Relaxed structures from a DFT study of the etch step (*N)2HfF2 + HF(g) + H2O(g) → (*N)HfF3 + *NH + H2O(g) (HF breaking the Hf-N back bond, with H2O as the proton's relay; once the site has reacted with 1 HF; Hf in place of the reacting Si atom; the site also has a dative bond to *NH; the site also has a dative bond to *NH2) on β-Si3N4(0001) with 6.0 NH2 and 6.0 NH per nm²

They can include metastable forms, forms that only their symmetry keeps from distorting, and reference structures, such as a clean host or a free molecule. Many lattices were held, and may come from another functional. Learned potentials proposed many of the starting structures, and made any amorphous part.

A slab (3 F, 47 H, 1 Hf, 68 N, 1 O and 44 Si atoms), relaxed in r2SCAN+rVV10 with the first 60 atoms held:
164
Lattice="13.1581 0 0 -6.5791 11.3953 0 0 0 25" pbc="T T F"
H 10.907 0.976 6
H 6.859 1.361 6
H 1.971 1.461 6
H 4.328 4.775 6
H 0.28 5.159 6
H 8.55 5.26 6
H -2.251 8.573 6
H 6.859 8.958 6
H 1.971 9.058 6
H 4.546 1.866 6.36
H -0.657 2.727 6.36
H 9.269 3.005 6.359
H -2.033 5.664 6.36
H 5.922 6.525 6.36
H 2.689 6.803 6.359
H 4.546 9.463 6.36
H -0.657 10.323 6.36
H -3.89 10.602 6.359
N 8.772 0 7.197
Si 10.487 0.212 7.197
Si 7.731 1.379 7.197
Si 1.52 2.207 7.197
N -0.203 2.392 7.197
N 4.609 2.426 7.197
N 8.752 2.779 7.197
N 2.193 3.798 7.197
Si 3.908 4.011 7.197
Si 1.152 5.177 7.197
Si 8.099 6.006 7.197
N -1.97 6.225 7.197
N 6.376 6.191 7.197
N 2.173 6.577 7.197
N -4.386 7.597 7.197
Si -2.672 7.809 7.197
Si 7.731 8.975 7.197
Si 1.52 9.804 7.197
N -0.203 9.989 7.197
N 4.609 10.023 7.197
N -4.406 10.375 7.197
N 4.386 0 8.649
N 10.985 1.02 8.649
N 1.97 1.372 8.649
N 6.783 1.406 8.649
Si 5.059 1.591 8.649
Si -1.152 2.42 8.649
Si 9.251 3.586 8.649
N -2.193 3.799 8.649
N 4.406 4.818 8.649
N 0.203 5.205 8.649
N 8.549 5.171 8.649
Si -1.52 5.389 8.649
Si 5.427 6.218 8.649
Si 2.672 7.384 8.649
N 4.386 7.597 8.649
N -2.173 8.617 8.649
N 1.97 8.969 8.649
N 6.782 9.003 8.649
Si 5.059 9.188 8.649
Si -1.152 10.017 8.649
Si -3.908 11.183 8.649
N 8.782 0.005 10.128
Si 10.501 0.201 10.11
Si 7.74 1.389 10.098
Si 1.507 2.187 10.141
N -0.228 2.406 10.115
N 4.619 2.417 10.089
N 8.749 2.8 10.095
Si 3.91 3.999 10.11
Si 1.159 5.172 10.111
Si 8.073 6.007 10.097
N -1.939 6.228 10.09
N 6.35 6.186 10.097
N 2.175 6.584 10.094
N 8.768 7.588 10.126
Si -2.669 7.8 10.096
Si 7.74 8.978 10.099
Si 1.514 9.809 10.097
N -0.207 9.985 10.085
N 4.625 10.014 10.097
N -4.362 10.342 10.071
N 2.193 3.784 10.155
N 1.916 1.3 11.54
N 6.8 1.419 11.548
Si 5.081 1.583 11.536
Si -1.221 2.444 11.533
Si 9.216 3.629 11.547
Si -1.495 5.402 11.549
Si 2.673 7.405 11.542
N -2.172 8.611 11.543
N 1.955 8.976 11.548
Si -1.15 10 11.539
Si -3.878 11.183 11.499
N 10.993 1.001 11.586
N 10.927 3.836 11.598
N 4.386 4.795 11.576
N 0.229 5.17 11.583
N 8.509 5.197 11.559
Si 5.401 6.197 11.56
N 4.392 7.603 11.637
N 6.816 9.065 11.566
Si 5.089 9.189 11.559
N -2.168 11.388 11.607
N 4.553 2.432 12.901
N 8.739 2.738 12.93
N -2.042 6.267 12.914
N 6.425 6.272 12.928
N 2.174 6.53 12.92
N -0.164 9.997 12.931
N 4.555 10.041 12.934
Si 10.446 0.193 13.041
Si 7.712 1.37 13.015
Si 8.117 6.071 13.004
Si -2.674 7.848 13.011
Si 7.738 9.04 13.04
Si 1.528 9.798 13.011
N -4.369 10.434 12.978
N -0.383 2.534 13.075
Si 3.884 3.991 13.059
Si 1.183 5.143 13.061
N -4.379 7.662 13.16
N 2.163 11.393 13.153
H -0.408 3.496 13.442
N 2.198 3.795 13.416
Hf 1.577 1.611 13.582
H -2.457 5.636 13.601
H 6.089 6.968 13.596
H -3.581 10.309 13.62
H -0.52 10.664 13.616
H 4.4 1.829 13.705
H -1.041 2.077 13.731
H 9.442 2.806 13.66
H 2.813 6.697 13.688
H 4.254 9.404 13.667
F 0.275 0.322 14.32
H 5.571 4.941 14.324
N 6.737 1.318 14.435
N 0.089 5.194 14.388
N 8.673 5.233 14.414
H -0.601 5.93 14.418
N -2.233 8.737 14.418
N 6.736 8.906 14.44
N 2.066 8.973 14.436
N 10.865 1.001 14.514
N 4.611 4.652 14.493
H 8.292 4.311 14.578
H -1.261 8.944 14.593
H 6.137 2.096 14.674
H 1.608 8.101 14.666
H 6.251 9.765 14.671
F 3.035 1.255 14.868
H 11.732 0.733 14.97
H 4.15 5.423 14.962
H 2.404 4.048 15.096
H 10.114 1.119 15.178
H 7.272 8.608 15.248
H 7.169 0.922 15.258
H 0.384 4.892 15.304
H 8.646 5.783 15.263
H -2.734 8.509 15.265
H 2.132 9.565 15.254
F 0.734 2.408 15.618
H 1.474 3.036 16.017
O 2.384 3.986 16.123
H 3.262 3.626 16.311

A slab (3 F, 47 H, 1 Hf, 68 N, 1 O and 44 Si atoms), relaxed in r2SCAN+rVV10 with the first 60 atoms held:
164
Lattice="13.1581 0 0 -6.5791 11.3953 0 0 0 25" pbc="T T F"
H 10.907 0.976 6
H 6.859 1.361 6
H 1.971 1.461 6
H 4.328 4.775 6
H 0.28 5.159 6
H 8.55 5.26 6
H -2.251 8.573 6
H 6.859 8.958 6
H 1.971 9.058 6
H 4.546 1.866 6.36
H -0.657 2.727 6.36
H 9.269 3.005 6.359
H -2.033 5.664 6.36
H 5.922 6.525 6.36
H 2.689 6.803 6.359
H 4.546 9.463 6.36
H -0.657 10.323 6.36
H -3.89 10.602 6.359
N 8.772 0 7.197
Si 10.487 0.212 7.197
Si 7.731 1.379 7.197
Si 1.52 2.207 7.197
N -0.203 2.392 7.197
N 4.609 2.426 7.197
N 8.752 2.779 7.197
N 2.193 3.798 7.197
Si 3.908 4.011 7.197
Si 1.152 5.177 7.197
Si 8.099 6.006 7.197
N -1.97 6.225 7.197
N 6.376 6.191 7.197
N 2.173 6.577 7.197
N -4.386 7.597 7.197
Si -2.672 7.809 7.197
Si 7.731 8.975 7.197
Si 1.52 9.804 7.197
N -0.203 9.989 7.197
N 4.609 10.023 7.197
N -4.406 10.375 7.197
N 4.386 0 8.649
N 10.985 1.02 8.649
N 1.97 1.372 8.649
N 6.783 1.406 8.649
Si 5.059 1.591 8.649
Si -1.152 2.42 8.649
Si 9.251 3.586 8.649
N -2.193 3.799 8.649
N 4.406 4.818 8.649
N 0.203 5.205 8.649
N 8.549 5.171 8.649
Si -1.52 5.389 8.649
Si 5.427 6.218 8.649
Si 2.672 7.384 8.649
N 4.386 7.597 8.649
N -2.173 8.617 8.649
N 1.97 8.969 8.649
N 6.782 9.003 8.649
Si 5.059 9.188 8.649
Si -1.152 10.017 8.649
Si -3.908 11.183 8.649
N 8.774 0.013 10.138
Si 10.498 0.206 10.111
Si 7.731 1.4 10.107
Si 1.516 2.195 10.123
N -0.219 2.406 10.103
N 4.612 2.414 10.091
N 8.752 2.803 10.101
N 2.195 3.793 10.142
Si 3.91 4.003 10.108
Si 1.16 5.181 10.112
Si 8.077 6.003 10.099
N -1.948 6.221 10.093
N 6.355 6.19 10.096
N 2.177 6.592 10.098
N 8.77 7.583 10.128
Si -2.67 7.798 10.097
Si 7.739 8.968 10.096
Si 1.516 9.811 10.1
N -0.206 9.983 10.086
N 4.62 10.016 10.095
N -4.36 10.325 10.064
N 1.956 1.288 11.486
Si 5.053 1.572 11.538
Si -1.189 2.436 11.532
N -2.174 8.605 11.549
Si -1.145 9.988 11.542
Si -3.881 11.161 11.489
N 11 1.005 11.584
N 6.782 1.445 11.566
Si 9.234 3.631 11.552
N -2.209 3.825 11.624
N 4.406 4.799 11.57
N 0.225 5.194 11.579
N 8.523 5.199 11.564
Si -1.494 5.404 11.556
Si 5.41 6.206 11.561
Si 2.671 7.409 11.554
N 4.392 7.605 11.637
N 1.959 8.984 11.555
N 6.813 9.057 11.563
Si 5.087 9.189 11.553
N -2.17 11.367 11.61
N 4.404 2.397 12.894
N 8.747 2.746 12.935
N -2.03 6.268 12.929
N 6.426 6.26 12.932
N 2.178 6.55 12.942
N -0.155 10.001 12.932
N 4.573 10.049 12.935
Si 10.456 0.199 13.039
Si 7.72 1.38 13.02
N -0.251 2.465 13.016
Si 8.118 6.071 13.011
Si -2.674 7.845 13.022
Si 7.729 9.044 13.04
Si 1.537 9.803 13.023
N -4.413 10.462 12.987
Si 3.884 4.044 13.055
Si 1.167 5.174 13.058
N 8.75 0.01 13.164
N -4.383 7.668 13.171
N 2.197 3.825 13.291
Hf 1.872 1.802 13.49
H -0.332 3.395 13.462
H -2.422 5.636 13.627
H 2.923 6.533 13.638
H 6.072 6.93 13.616
H 4.214 9.411 13.644
H -3.636 10.349 13.646
H -0.549 10.623 13.635
H -0.823 1.923 13.675
H 9.447 2.822 13.666
H 4.61 1.904 13.759
N 6.74 1.372 14.44
N 0.127 5.105 14.427
N 8.677 5.237 14.423
N -2.235 8.745 14.423
N 6.738 8.948 14.447
N 2.103 9.001 14.436
N 10.945 0.964 14.506
N 4.436 4.834 14.458
H -0.55 5.845 14.548
H 8.284 4.32 14.59
H 5.383 5.148 14.592
H 1.794 8.06 14.633
H -1.256 8.898 14.619
H 6.139 9.743 14.63
H 6.274 2.216 14.746
F 3.204 1.239 14.919
H 11.823 0.741 14.965
F 0.655 1.081 14.963
H 7.105 0.866 15.235
H 10.234 1.212 15.177
H 3.884 4.745 15.304
H 0.636 4.913 15.287
H 8.649 5.793 15.268
H -2.749 8.516 15.264
H 7.267 8.723 15.281
H 2.166 9.562 15.275
H 2.672 1.762 16.49
H 1.191 1.825 16.606
F 2.204 4.562 16.608
H 2.103 3.596 16.826
O 1.983 2.159 17.063

A slab (3 F, 47 H, 1 Hf, 68 N, 1 O and 44 Si atoms), relaxed in r2SCAN+rVV10 with the first 60 atoms held:
164
Lattice="13.1581 0 0 -6.5791 11.3953 0 0 0 25" pbc="T T F"
H 10.907 0.976 6
H 6.859 1.361 6
H 1.971 1.461 6
H 4.328 4.775 6
H 0.28 5.159 6
H 8.55 5.26 6
H -2.251 8.573 6
H 6.859 8.958 6
H 1.971 9.058 6
H 4.546 1.866 6.36
H -0.657 2.727 6.36
H 9.269 3.005 6.359
H -2.033 5.664 6.36
H 5.922 6.525 6.36
H 2.689 6.803 6.359
H 4.546 9.463 6.36
H -0.657 10.323 6.36
H -3.89 10.602 6.359
N 8.772 0 7.197
Si 10.487 0.212 7.197
Si 7.731 1.379 7.197
Si 1.52 2.207 7.197
N -0.203 2.392 7.197
N 4.609 2.426 7.197
N 8.752 2.779 7.197
N 2.193 3.798 7.197
Si 3.908 4.011 7.197
Si 1.152 5.177 7.197
Si 8.099 6.006 7.197
N -1.97 6.225 7.197
N 6.376 6.191 7.197
N 2.173 6.577 7.197
N -4.386 7.597 7.197
Si -2.672 7.809 7.197
Si 7.731 8.975 7.197
Si 1.52 9.804 7.197
N -0.203 9.989 7.197
N 4.609 10.023 7.197
N -4.406 10.375 7.197
N 4.386 0 8.649
N 10.985 1.02 8.649
N 1.97 1.372 8.649
N 6.783 1.406 8.649
Si 5.059 1.591 8.649
Si -1.152 2.42 8.649
Si 9.251 3.586 8.649
N -2.193 3.799 8.649
N 4.406 4.818 8.649
N 0.203 5.205 8.649
N 8.549 5.171 8.649
Si -1.52 5.389 8.649
Si 5.427 6.218 8.649
Si 2.672 7.384 8.649
N 4.386 7.597 8.649
N -2.173 8.617 8.649
N 1.97 8.969 8.649
N 6.782 9.003 8.649
Si 5.059 9.188 8.649
Si -1.152 10.017 8.649
Si -3.908 11.183 8.649
N 8.777 0.005 10.13
Si 10.497 0.202 10.107
Si 7.736 1.39 10.1
Si 1.517 2.185 10.148
N -0.224 2.395 10.118
N 4.617 2.416 10.091
N 8.755 2.795 10.096
N 2.193 3.787 10.129
Si 3.905 3.998 10.099
Si 1.162 5.172 10.104
Si 8.083 6.007 10.098
N -1.954 6.219 10.091
N 6.361 6.196 10.092
N 2.176 6.587 10.092
N 8.77 7.591 10.13
Si -2.668 7.798 10.099
Si 7.74 8.979 10.093
Si 1.508 9.808 10.097
N -0.214 9.987 10.091
N 4.62 10.013 10.095
N -4.375 10.351 10.075
Si 5.068 1.585 11.543
Si -1.196 2.421 11.549
Si 9.234 3.619 11.548
N 4.4 4.811 11.545
Si -1.492 5.395 11.55
Si 5.409 6.203 11.544
Si 2.663 7.402 11.547
N 1.949 8.976 11.549
Si 5.076 9.179 11.549
Si -1.166 10 11.546
Si -3.901 11.192 11.513
N 10.997 0.988 11.588
N 1.938 1.324 11.558
N 6.791 1.421 11.552
N 10.948 3.817 11.62
N 0.225 5.188 11.563
N 8.526 5.19 11.557
N 4.385 7.598 11.638
N -2.177 8.603 11.55
N 6.799 9.036 11.556
N -2.183 11.389 11.623
N 4.552 2.464 12.912
N 8.743 2.731 12.927
N 6.429 6.224 12.917
N -2.018 6.263 12.921
N 2.165 6.556 12.94
N -0.18 9.991 12.94
N 4.54 10.016 12.947
N -4.407 10.381 12.945
Si 10.431 0.184 13.03
Si 7.71 1.369 13.014
Si 3.889 4.043 13.017
Si 1.175 5.164 13.036
Si 8.121 6.032 13.016
Si -2.667 7.835 13.023
Si 7.747 8.985 13.004
Si 1.509 9.792 13.01
N -0.339 2.45 13.092
N 2.153 11.386 13.144
N 2.212 3.823 13.211
N -4.378 7.622 13.179
H -0.379 3.412 13.478
Hf 1.76 1.842 13.621
H -2.368 5.629 13.636
H 2.92 6.521 13.625
H 4.017 9.383 13.56
H -3.663 10.355 13.646
H -0.547 10.643 13.632
H 4.481 1.871 13.735
H -0.995 1.983 13.744
H 9.429 2.819 13.67
H 5.984 6.718 13.682
N 6.756 1.319 14.446
N 4.396 4.905 14.434
N 0.13 5.104 14.394
N 8.653 5.204 14.434
N -2.243 8.715 14.435
N 2.104 8.989 14.42
H 5.824 9.289 14.384
N 10.885 0.97 14.505
N 6.811 9.073 14.468
H 8.272 4.289 14.632
H 5.386 4.956 14.633
H -0.505 5.858 14.597
H 1.791 8.043 14.592
H -1.276 8.916 14.636
F 3.185 1.041 14.741
H 6.165 2.088 14.721
H -5.999 10.748 14.785
O 0.526 0.347 14.886
H 11.724 0.643 14.975
H 10.143 1.139 15.169
H 0.474 4.604 15.204
H 6.989 8.367 15.169
H 7.159 0.86 15.25
H 3.877 4.624 15.259
H 8.726 5.763 15.273
H -2.778 8.527 15.271
H 2.097 9.544 15.265
F 1.177 2.756 15.467
H 0.627 0.541 15.843
H 0.909 2.081 16.635
F 0.653 1.399 17.311

A slab (3 F, 47 H, 1 Hf, 68 N, 1 O and 44 Si atoms), relaxed in r2SCAN+rVV10 with the first 60 atoms held:
164
Lattice="13.1581 0 0 -6.5791 11.3953 0 0 0 25" pbc="T T F"
H 10.907 0.976 6
H 6.859 1.361 6
H 1.971 1.461 6
H 4.328 4.775 6
H 0.28 5.159 6
H 8.55 5.26 6
H -2.251 8.573 6
H 6.859 8.958 6
H 1.971 9.058 6
H 4.546 1.866 6.36
H -0.657 2.727 6.36
H 9.269 3.005 6.359
H -2.033 5.664 6.36
H 5.922 6.525 6.36
H 2.689 6.803 6.359
H 4.546 9.463 6.36
H -0.657 10.323 6.36
H -3.89 10.602 6.359
N 8.772 0 7.197
Si 10.487 0.212 7.197
Si 7.731 1.379 7.197
Si 1.52 2.207 7.197
N -0.203 2.392 7.197
N 4.609 2.426 7.197
N 8.752 2.779 7.197
N 2.193 3.798 7.197
Si 3.908 4.011 7.197
Si 1.152 5.177 7.197
Si 8.099 6.006 7.197
N -1.97 6.225 7.197
N 6.376 6.191 7.197
N 2.173 6.577 7.197
N -4.386 7.597 7.197
Si -2.672 7.809 7.197
Si 7.731 8.975 7.197
Si 1.52 9.804 7.197
N -0.203 9.989 7.197
N 4.609 10.023 7.197
N -4.406 10.375 7.197
N 4.386 0 8.649
N 10.985 1.02 8.649
N 1.97 1.372 8.649
N 6.783 1.406 8.649
Si 5.059 1.591 8.649
Si -1.152 2.42 8.649
Si 9.251 3.586 8.649
N -2.193 3.799 8.649
N 4.406 4.818 8.649
N 0.203 5.205 8.649
N 8.549 5.171 8.649
Si -1.52 5.389 8.649
Si 5.427 6.218 8.649
Si 2.672 7.384 8.649
N 4.386 7.597 8.649
N -2.173 8.617 8.649
N 1.97 8.969 8.649
N 6.782 9.003 8.649
Si 5.059 9.188 8.649
Si -1.152 10.017 8.649
Si -3.908 11.183 8.649
N 8.774 0.015 10.139
Si 10.498 0.207 10.112
Si 7.731 1.402 10.108
Si 1.512 2.193 10.121
N -0.222 2.41 10.105
N 4.611 2.415 10.091
N 8.752 2.806 10.102
Si 3.91 4.002 10.111
Si 1.158 5.182 10.118
Si 8.074 6.001 10.1
N -1.945 6.222 10.092
N 6.351 6.183 10.099
N 2.179 6.591 10.097
N 8.768 7.581 10.127
Si -2.67 7.797 10.096
Si 7.739 8.967 10.096
Si 1.519 9.812 10.099
N -0.203 9.981 10.083
N 4.62 10.017 10.095
N -4.354 10.319 10.058
N 2.193 3.791 10.154
N 1.94 1.272 11.477
Si 5.053 1.57 11.536
Si -1.198 2.435 11.529
Si 2.675 7.413 11.55
N -2.171 8.605 11.545
Si -1.139 9.986 11.538
Si -3.87 11.156 11.477
N 11 1.004 11.586
N 6.782 1.452 11.569
Si 9.23 3.633 11.555
N -2.211 3.829 11.621
N 4.397 4.791 11.585
N 0.231 5.197 11.591
N 8.515 5.2 11.567
Si -1.49 5.407 11.556
Si 5.405 6.204 11.564
N 4.395 7.607 11.632
N 1.962 8.987 11.553
N 6.817 9.069 11.564
Si 5.09 9.193 11.554
N -2.163 11.365 11.594
N 4.366 2.37 12.889
N 8.748 2.747 12.939
N -2.051 6.269 12.919
N 6.425 6.276 12.932
N 2.189 6.548 12.933
N -0.151 10.002 12.927
N 4.573 10.052 12.932
Si 7.72 1.381 13.024
N -0.274 2.506 13.03
Si 8.118 6.08 13.012
Si -2.679 7.851 13.017
Si 7.734 9.06 13.042
Si 1.543 9.805 13.025
N -4.378 10.46 12.977
Si 10.461 0.203 13.051
Si 3.863 4.022 13.064
Si 1.172 5.189 13.089
N 8.752 0.013 13.168
N -4.387 7.678 13.168
H -0.353 3.468 13.372
N 2.177 3.822 13.373
Hf 1.812 1.738 13.484
H -2.45 5.64 13.616
H 6.075 6.958 13.607
H -3.594 10.323 13.624
H -0.546 10.618 13.634
H -0.879 2.019 13.712
H 9.457 2.81 13.664
H 2.902 6.586 13.658
H 4.264 9.417 13.666
H 4.582 1.885 13.757
N 6.724 1.376 14.435
N 4.512 4.806 14.441
N 8.679 5.248 14.421
N -2.229 8.745 14.418
N 2.09 8.996 14.441
N 10.96 0.974 14.503
H 5.475 5.108 14.453
N 0.179 5.318 14.472
H -0.566 5.999 14.46
N 6.746 8.981 14.451
H 8.315 4.32 14.588
H -1.249 8.895 14.61
F 0.596 0.758 14.716
H 6.271 2.23 14.733
H 1.74 8.074 14.658
H 6.224 9.824 14.657
H 11.857 0.775 14.94
F 3.099 1.395 15.008
H 7.089 0.883 15.238
H 10.279 1.266 15.187
H 0 4.595 15.157
H 8.668 5.796 15.272
H -2.738 8.516 15.261
H 7.284 8.726 15.272
H 2.186 9.567 15.269
H 4.153 4.57 15.355
H 2.071 3.855 15.551
H 2.464 2.526 16.184
F -0.477 3.111 16.394
O 2.003 3.365 16.394
H 0.493 3.12 16.502

A slab (3 F, 47 H, 1 Hf, 68 N, 1 O and 44 Si atoms), relaxed in r2SCAN+rVV10 with the first 60 atoms held:
164
Lattice="13.1581 0 0 -6.5791 11.3953 0 0 0 25" pbc="T T F"
H 10.907 0.976 6
H 6.859 1.361 6
H 1.971 1.461 6
H 4.328 4.775 6
H 0.28 5.159 6
H 8.55 5.26 6
H -2.251 8.573 6
H 6.859 8.958 6
H 1.971 9.058 6
H 4.546 1.866 6.36
H -0.657 2.727 6.36
H 9.269 3.005 6.359
H -2.033 5.664 6.36
H 5.922 6.525 6.36
H 2.689 6.803 6.359
H 4.546 9.463 6.36
H -0.657 10.323 6.36
H -3.89 10.602 6.359
N 8.772 0 7.197
Si 10.487 0.212 7.197
Si 7.731 1.379 7.197
Si 1.52 2.207 7.197
N -0.203 2.392 7.197
N 4.609 2.426 7.197
N 8.752 2.779 7.197
N 2.193 3.798 7.197
Si 3.908 4.011 7.197
Si 1.152 5.177 7.197
Si 8.099 6.006 7.197
N -1.97 6.225 7.197
N 6.376 6.191 7.197
N 2.173 6.577 7.197
N -4.386 7.597 7.197
Si -2.672 7.809 7.197
Si 7.731 8.975 7.197
Si 1.52 9.804 7.197
N -0.203 9.989 7.197
N 4.609 10.023 7.197
N -4.406 10.375 7.197
N 4.386 0 8.649
N 10.985 1.02 8.649
N 1.97 1.372 8.649
N 6.783 1.406 8.649
Si 5.059 1.591 8.649
Si -1.152 2.42 8.649
Si 9.251 3.586 8.649
N -2.193 3.799 8.649
N 4.406 4.818 8.649
N 0.203 5.205 8.649
N 8.549 5.171 8.649
Si -1.52 5.389 8.649
Si 5.427 6.218 8.649
Si 2.672 7.384 8.649
N 4.386 7.597 8.649
N -2.173 8.617 8.649
N 1.97 8.969 8.649
N 6.782 9.003 8.649
Si 5.059 9.188 8.649
Si -1.152 10.017 8.649
Si -3.908 11.183 8.649
N 8.774 0.013 10.141
Si 10.498 0.206 10.111
Si 7.732 1.4 10.107
Si 1.516 2.195 10.123
N -0.22 2.406 10.104
N 4.612 2.414 10.091
N 8.752 2.804 10.102
N 2.194 3.793 10.142
Si 3.91 4.002 10.108
Si 1.16 5.181 10.112
Si 8.077 6.003 10.1
N -1.948 6.221 10.093
N 6.355 6.189 10.096
N 2.177 6.592 10.098
N 8.77 7.583 10.128
Si -2.67 7.798 10.097
Si 7.739 8.968 10.096
Si 1.516 9.81 10.1
N -0.206 9.983 10.086
N 4.62 10.016 10.095
N -4.359 10.324 10.063
N 1.956 1.287 11.486
Si 5.054 1.571 11.538
Si -1.189 2.436 11.533
N -2.174 8.605 11.549
Si -1.145 9.988 11.542
Si -3.881 11.16 11.488
N 11.001 1.004 11.585
N 6.783 1.446 11.568
Si 9.234 3.63 11.554
N -2.208 3.825 11.624
N 4.406 4.798 11.57
N 0.225 5.194 11.579
N 8.523 5.199 11.565
Si -1.494 5.404 11.557
Si 5.41 6.205 11.56
Si 2.671 7.409 11.554
N 4.392 7.603 11.635
N 1.959 8.984 11.555
N 6.813 9.058 11.562
Si 5.087 9.187 11.551
N -2.17 11.367 11.609
N 4.403 2.394 12.895
N 8.75 2.745 12.937
N -2.03 6.268 12.93
N 6.426 6.26 12.932
N 2.18 6.549 12.942
N -0.155 10.002 12.932
N 4.571 10.045 12.932
Si 10.457 0.196 13.039
Si 7.722 1.382 13.022
N -0.253 2.466 13.018
Si 8.118 6.072 13.012
Si -2.674 7.846 13.022
Si 7.729 9.045 13.04
Si 1.537 9.803 13.024
N -4.412 10.462 12.987
Si 3.883 4.042 13.054
Si 1.168 5.174 13.057
N 8.75 0.01 13.168
N -4.384 7.67 13.17
N 2.197 3.823 13.29
Hf 1.869 1.799 13.49
H -0.33 3.398 13.462
H -2.425 5.637 13.627
H 2.927 6.528 13.636
H 6.07 6.929 13.616
H 4.214 9.407 13.643
H -3.633 10.346 13.644
H -0.55 10.623 13.635
H -0.825 1.929 13.679
H 9.458 2.809 13.663
H 4.618 1.906 13.76
N 6.74 1.378 14.441
N 0.128 5.104 14.426
N 8.678 5.243 14.425
N -2.237 8.746 14.423
N 6.737 8.95 14.447
N 2.101 8.999 14.437
N 10.946 0.961 14.507
N 4.435 4.835 14.457
H -0.552 5.841 14.548
H 8.3 4.32 14.591
H 5.384 5.143 14.59
H 1.796 8.055 14.627
H -1.258 8.899 14.62
H 6.141 9.746 14.63
H 6.285 2.228 14.744
F 3.2 1.25 14.927
H 11.831 0.737 14.953
F 0.652 1.061 14.951
H 7.105 0.876 15.238
H 10.231 1.138 15.196
H 3.887 4.738 15.304
H 0.636 4.91 15.286
H 8.65 5.797 15.271
H -2.751 8.516 15.263
H 7.267 8.724 15.28
H 2.155 9.556 15.278
H 2.644 1.747 16.472
H 1.165 1.82 16.644
F 2.204 4.547 16.606
H 2.1 3.583 16.829
O 1.975 2.147 17.07

A slab (3 F, 45 H, 1 Hf, 68 N and 44 Si atoms), relaxed in r2SCAN+rVV10 with the first 60 atoms held:
161
Lattice="13.1581 0 0 -6.5791 11.3953 0 0 0 25" pbc="T T F"
H 10.907 0.976 6
H 6.859 1.361 6
H 1.971 1.461 6
H 4.328 4.775 6
H 0.28 5.159 6
H 8.55 5.26 6
H -2.251 8.573 6
H 6.859 8.958 6
H 1.971 9.058 6
H 4.546 1.866 6.36
H -0.657 2.727 6.36
H 9.269 3.005 6.359
H -2.033 5.664 6.36
H 5.922 6.525 6.36
H 2.689 6.803 6.359
H 4.546 9.463 6.36
H -0.657 10.323 6.36
H -3.89 10.602 6.359
N 8.772 0 7.197
Si 10.487 0.212 7.197
Si 7.731 1.379 7.197
Si 1.52 2.207 7.197
N -0.203 2.392 7.197
N 4.609 2.426 7.197
N 8.752 2.779 7.197
N 2.193 3.798 7.197
Si 3.908 4.011 7.197
Si 1.152 5.177 7.197
Si 8.099 6.006 7.197
N -1.97 6.225 7.197
N 6.376 6.191 7.197
N 2.173 6.577 7.197
N -4.386 7.597 7.197
Si -2.672 7.809 7.197
Si 7.731 8.975 7.197
Si 1.52 9.804 7.197
N -0.203 9.989 7.197
N 4.609 10.023 7.197
N -4.406 10.375 7.197
N 4.386 0 8.649
N 10.985 1.02 8.649
N 1.97 1.372 8.649
N 6.783 1.406 8.649
Si 5.059 1.591 8.649
Si -1.152 2.42 8.649
Si 9.251 3.586 8.649
N -2.193 3.799 8.649
N 4.406 4.818 8.649
N 0.203 5.205 8.649
N 8.549 5.171 8.649
Si -1.52 5.389 8.649
Si 5.427 6.218 8.649
Si 2.672 7.384 8.649
N 4.386 7.597 8.649
N -2.173 8.617 8.649
N 1.97 8.969 8.649
N 6.782 9.003 8.649
Si 5.059 9.188 8.649
Si -1.152 10.017 8.649
Si -3.908 11.183 8.649
N 8.774 0.005 10.12
Si 10.493 0.2 10.105
Si 7.737 1.393 10.1
Si 1.515 2.219 10.088
N -0.218 2.402 10.11
N 4.626 2.416 10.091
N 8.769 2.792 10.098
N 2.198 3.807 10.135
Si 3.922 3.998 10.107
Si 1.163 5.189 10.095
Si 8.085 6.004 10.1
N -1.958 6.206 10.098
N 6.361 6.184 10.093
N 2.175 6.597 10.1
N 8.774 7.589 10.124
Si -2.666 7.796 10.103
Si 7.74 8.978 10.1
Si 1.505 9.812 10.097
N -0.218 9.986 10.095
N 4.623 10.012 10.097
N -4.394 10.374 10.093
N 2.008 1.354 11.458
N 6.788 1.425 11.546
N 1.958 8.987 11.548
N 10.985 0.997 11.574
Si 5.066 1.577 11.552
Si -1.162 2.401 11.56
Si 9.248 3.6 11.561
N 4.411 4.799 11.562
N 0.216 5.198 11.556
N 8.549 5.178 11.552
Si -1.506 5.389 11.561
Si 5.416 6.202 11.556
Si 2.669 7.422 11.553
N 4.387 7.597 11.644
N -2.167 8.591 11.557
N 6.801 8.997 11.553
Si 5.088 9.18 11.553
Si -1.162 9.993 11.56
Si -3.904 11.183 11.552
N -2.178 3.791 11.689
N -2.184 11.38 11.654
H 2.246 2.001 12.211
H 0.258 1.328 12.949
N 4.541 2.438 12.928
N 8.735 2.724 12.935
N 6.435 6.222 12.923
N -0.164 9.976 12.943
N 4.586 10.051 12.938
N -4.48 10.379 12.942
Si 10.439 0.191 13.027
Si 7.7 1.36 13.012
Si 3.916 4.029 13.045
Si 1.199 5.182 12.972
Si 8.123 6.025 13.007
N -2.025 6.241 12.95
N 2.15 6.592 12.96
Si -2.672 7.838 13.036
Si 7.722 8.973 13.03
Si 1.527 9.796 13.019
N -0.219 2.233 13.07
N 2.16 11.392 13.135
N -4.377 7.611 13.172
N 2.231 3.872 13.263
H 4.145 1.808 13.621
H -2.553 5.624 13.575
H 2.939 6.496 13.604
H 6.08 6.869 13.628
H 4.211 9.414 13.642
H -0.528 10.62 13.644
H -1 2.073 13.725
H 9.451 2.752 13.656
H -3.934 10.598 13.771
H -0.776 5.239 14.319
N 6.718 1.289 14.423
N 4.418 4.92 14.433
N 0.205 4.999 14.442
N 8.692 5.188 14.414
N -2.23 8.71 14.446
N 6.731 8.867 14.441
N 2.127 9.019 14.435
N 10.805 0.996 14.509
H 6.047 2.022 14.602
H 8.322 4.262 14.579
H 5.399 5.09 14.593
H 1.849 8.071 14.634
H -1.253 8.867 14.645
H 6.097 9.633 14.624
F 2.354 1.34 14.762
Hf 1.239 2.929 14.85
H 11.658 0.944 15.052
H 10.025 1.099 15.142
H 0.55 5.588 15.197
H 7.156 0.958 15.271
H 3.92 4.696 15.288
H 8.665 5.742 15.261
H -2.756 8.494 15.28
H 7.24 8.62 15.28
H 2.161 9.59 15.269
F -0.277 2.244 15.906
F 2.149 3.872 16.276
